Relaxed crystal structures

CrOF (P-3), relaxed in r2SCAN+U+rVV10:
{"group": "P-3", "cell": {"a": 4.992, "c": 8.92}, "sites": [["Cr", "2d", "1/3", "2/3", 0.0243], ["Cr", "2c", 0, 0, 0.2368], ["Cr", "2d", "2/3", "1/3", 0.267], ["O", "6g", 0.3575, 0.3305, 0.1259], ["F", "6g", 0.3153, 0.0121, 0.3668]]}

Cr4O5F2 (P1), relaxed in r2SCAN+U+rVV10:
{"group": "P1", "cell": {"a": 4.974, "b": 4.974, "c": 15.797, "alpha": 86.83, "beta": 95.87, "gamma": 120.02}, "sites": [["Cr", "1a", 0.3532, 0.6667, 0.0598], ["Cr", "1a", 0.0278, -0.0004, 0.0848], ["Cr", "1a", 0.7317, 0.3309, 0.2029], ["Cr", "1a", 0.4066, 0.6637, 0.2289], ["Cr", "1a", 0.1117, -0.005, 0.3512], ["Cr", "1a", 0.783, 0.3277, 0.3679], ["Cr", "1a", 0.649, 0.3354, 0.9411], ["Cr", "1a", 0.9744, 0.0025, 0.9161], ["Cr", "1a", 0.2705, 0.6712, 0.798], ["Cr", "1a", 0.5956, 0.3383, 0.772], ["Cr", "1a", 0.8899, 0.0067, 0.6498], ["Cr", "1a", 0.2183, 0.6741, 0.633], ["O", "1a", 0.3063, 0.001, 0.0005], ["O", "1a", 0.0011, 0.3063, 0.0005], ["O", "1a", 0.6958, 0.6958, 0.0005], ["O", "1a", 0.0741, 0.6643, 0.144], ["O", "1a", 0.3807, 0.3604, 0.144], ["O", "1a", 0.6846, 0.971, 0.144], ["O", "1a", 0.6215, 0.0311, 0.8569], ["O", "1a", 0.3177, 0.3378, 0.8569], ["O", "1a", 0.9282, 0.6417, 0.8569], ["O", "1a", 0.7622, 0.6396, 0.2876], ["O", "1a", 0.4479, 0.0228, 0.2875], ["O", "1a", 0.065, 0.3258, 0.2877], ["O", "1a", 0.5538, 0.6762, 0.7134], ["O", "1a", 0.9372, 0.3623, 0.7134], ["O", "1a", 0.2401, 0.9793, 0.7133], ["F", "1a", 0.1226, 0.6776, 0.4257], ["F", "1a", 0.4503, 0.2969, 0.4251], ["F", "1a", 0.8297, 0.0042, 0.4245], ["F", "1a", 0.5516, 0.9963, 0.5757], ["F", "1a", 0.1682, 0.3239, 0.5755], ["F", "1a", 0.8774, 0.7031, 0.5762]]}

Cr11O15Cl3 (R-3), relaxed in r2SCAN+U+rVV10:
{"group": "R-3", "cell": {"a": 5.069, "c": 85.128}, "sites": [["Cr", "6c", 0, 0, 0.3358], ["Cr", "6c", 0, 0, 0.0236], ["Cr", "6c", 0, 0, 0.6951], ["Cr", "6c", 0, 0, 0.3829], ["Cr", "6c", 0, 0, 0.0545], ["Cr", "6c", 0, 0, 0.7422], ["Cr", "6c", 0, 0, 0.4139], ["Cr", "6c", 0, 0, 0.1015], ["Cr", "6c", 0, 0, 0.7732], ["Cr", "6c", 0, 0, 0.4622], ["Cr", "6c", 0, 0, 0.1317], ["O", "18f", 0.3636, 0.3334, 0.013], ["O", "18f", 0.303, 0.0001, 0.039], ["O", "18f", 0.0306, 0.6667, 0.0651], ["O", "18f", 0.9684, 0.3314, 0.091], ["O", "18f", 0.6886, -0.0066, 0.117], ["Cl", "18f", 0.6563, 0.6557, 0.1479]]}

Cr4O5F2 (C2221), relaxed in r2SCAN+U+rVV10:
{"group": "C222_1", "cell": {"a": 4.975, "b": 8.615, "c": 31.383}, "sites": [["Cr", "8c", 0.1698, 0.3333, 0.0297], ["Cr", "8c", 0.1698, 0, 0.0422], ["Cr", "8c", 0.6698, 0.1667, 0.1013], ["Cr", "8c", 0.1697, 0.3334, 0.1144], ["Cr", "8c", 0.1699, -0.0003, 0.1755], ["Cr", "8c", 0.6699, 0.1666, 0.184], ["O", "4a", 0.475, 0, 0], ["O", "8c", 0.0172, 0.1526, 0], ["O", "8c", 0.8646, 0.3329, 0.0719], ["O", "8c", 0.3231, 0.1809, 0.0719], ["O", "8c", 0.3217, 0.4862, 0.0719], ["O", "8c", 0.5183, 0.3217, 0.1437], ["O", "8c", 0.5127, 0.0135, 0.1437], ["O", "8c", 0.9782, 0.1648, 0.1438], ["F", "8c", 0.3151, 0.8421, 0.2126], ["F", "8c", 0.3339, 0.1513, 0.2129], ["F", "8c", 0.8595, 0.005, 0.2122]]}

Cr5Si2O12 (P-1), relaxed in r2SCAN+U+rVV10:
{"group": "P-1", "cell": {"a": 5.037, "b": 5.026, "c": 18.304, "alpha": 87.35, "beta": 95.47, "gamma": 119.91}, "sites": [["Cr", "2i", 0.3373, 0.6666, 0.0114], ["Cr", "2i", 0.0396, 0.0016, 0.1106], ["Cr", "2i", 0.7154, 0.3338, 0.1339], ["Cr", "2i", 0.404, 0.6604, 0.2404], ["Cr", "2i", 0.0861, -0.0224, 0.2531], ["Si", "2i", 0.4485, 0.3285, 0.3963], ["Si", "2i", 0.7848, 0.9865, 0.3957], ["O", "2i", 0.3844, 0.3327, 0.0611], ["O", "2i", 0.6899, 0.0306, 0.0609], ["O", "2i", 0.9906, 0.6374, 0.0609], ["O", "2i", 0.3688, -0.0073, 0.1826], ["O", "2i", 0.067, 0.3066, 0.1833], ["O", "2i", 0.7537, 0.6976, 0.1833], ["O", "2i", 0.1417, 0.6962, 0.2986], ["O", "2i", 0.4009, 0.3334, 0.3061], ["O", "2i", 0.7603, 0.9564, 0.3062], ["O", "2i", 0.711, 0.2428, 0.4204], ["O", "2i", 0.5449, 0.6593, 0.4284], ["O", "2i", 0.1289, 0.074, 0.4265]]}

Cr4O5F2 (P-1), relaxed in r2SCAN+U+rVV10:
{"group": "P-1", "cell": {"a": 5.488, "b": 7.06, "c": 6.789, "alpha": 64.59, "beta": 102.91, "gamma": 108.85}, "sites": [["Cr", "2i", 0.2187, 0.0763, 0.1629], ["Cr", "2i", 0.2094, 0.5681, 0.1368], ["Cr", "2i", 0.6872, 0.233, 0.4147], ["Cr", "2i", 0.6714, 0.7298, 0.4166], ["F", "2i", 0.1107, 0.8562, 0.0201], ["F", "2i", 0.5908, 0.7367, 0.1087], ["O", "2i", 0.8563, 0.4229, 0.1562], ["O", "2i", 0.3318, 0.3025, 0.2784], ["O", "2i", 0.5261, 0.9846, 0.3229], ["O", "2i", 0.0299, 0.8716, 0.3947], ["O", "2i", 0.2918, 0.5673, 0.4397]]}

Cr4O5F2 (P-1), relaxed in r2SCAN+U+rVV10:
{"group": "P-1", "cell": {"a": 4.963, "b": 5.333, "c": 9.015, "alpha": 87.46, "beta": 73.44, "gamma": 90.22}, "sites": [["Cr", "2i", 0.9305, 0.3139, 0.1297], ["Cr", "2i", 0.4323, 0.8175, 0.1243], ["Cr", "2i", 0.8496, 0.709, 0.2948], ["Cr", "2i", 0.3497, 0.2345, 0.2946], ["O", "2i", 0.8037, 0.663, 0.0833], ["O", "2i", 0.606, 0.16, 0.0829], ["O", "2i", 0.1976, 0.521, 0.2107], ["O", "2i", 0.087, 0.0159, 0.2133], ["O", "2i", 0.6726, 0.3789, 0.3306], ["F", "2i", 0.4831, 0.8804, 0.338], ["F", "2i", 0.8848, 0.7458, 0.4987]]}

Cr4O5F2 (C2/c), relaxed in r2SCAN+U+rVV10:
{"group": "C2/c", "cell": {"a": 17.139, "b": 4.994, "c": 5.343, "beta": 92.93}, "sites": [["Cr", "8f", 0.0978, 0.2313, 0.2234], ["Cr", "8f", 0.1879, 0.2485, 0.8168], ["O", "4e", 0, 0.1255, 0.25], ["O", "8f", 0.1442, 0.0538, 0.5199], ["O", "8f", 0.2086, 0.404, 0.1585], ["F", "8f", 0.0808, 0.4075, 0.8756]]}
